Relaxed surfaces of Fe2Al2N (P-4m2)

Miller indices refer to the conventional cell with roughly a = 3.0 Å, c = 6.2 Å. A slab's termination, or an adsorbate's site, needn't be the most stable one. Unless it was free, the lattice is the bulk crystal's, which may come from another functional.

A (001) slab (16 Al, 16 Fe and 8 N atoms, net moment 37.8 μB), relaxed in r2SCAN:
40
Lattice="5.9809 0 0 0 5.9809 0 0 0 27.6216" pbc="T T F"
N 1.495 2.973 7.922
N 1.495 5.967 7.922
Al 0.176 1.48 8.297
Al 2.815 1.48 8.297
Al 0.216 4.47 8.281
Al 2.775 4.47 8.281
Fe 4.486 3.076 9.506
Fe 4.486 5.864 9.506
Fe 1.495 0.042 10.042
Fe 1.495 2.917 10.042
Fe 3.254 1.48 10.869
Fe 5.718 1.48 10.869
Fe 3.079 4.47 10.964
Fe 5.893 4.47 10.964
Al 1.495 2.969 12.584
Al 4.486 2.968 12.634
Al 1.495 5.971 12.584
Al 4.486 5.972 12.634
N 0.016 0 13.795
N 2.975 0 13.795
N 0.016 2.959 13.795
N 2.975 2.959 13.795
Al 0.006 1.48 15.006
Al 2.985 1.48 15.006
Al 0.007 4.47 14.955
Al 2.984 4.47 14.955
Fe 4.486 3.063 16.626
Fe 4.486 5.877 16.626
Fe 1.495 3.238 16.721
Fe 1.495 5.702 16.721
Fe 0.058 1.48 17.548
Fe 2.933 1.48 17.548
Fe 3.092 4.47 18.084
Fe 5.88 4.47 18.084
Al 1.495 0.16 19.293
Al 4.486 0.2 19.309
Al 1.495 2.799 19.293
Al 4.486 2.759 19.309
N 0.002 1.48 19.668
N 2.989 1.48 19.668
